Relaxed crystal structures

PtSc2O4 (I4/mmm), relaxed in r2SCAN:
{"group": "I4/mmm", "cell": {"a": 3.859, "c": 10.949}, "sites": [["Sc", "4e", 0, 0, 0.337], ["Pt", "2a", 0, 0, 0], ["O", "4c", 0, 0.5, 0], ["O", "4d", 0, 0.5, 0.25]]}

PdSc2O4 (I4/mmm), relaxed in r2SCAN:
{"group": "I4/mmm", "cell": {"a": 3.819, "c": 10.875}, "sites": [["Sc", "4e", 0, 0, 0.3403], ["Pd", "2a", 0, 0, 0], ["O", "4c", 0, 0.5, 0], ["O", "4d", 0, 0.5, 0.25]]}
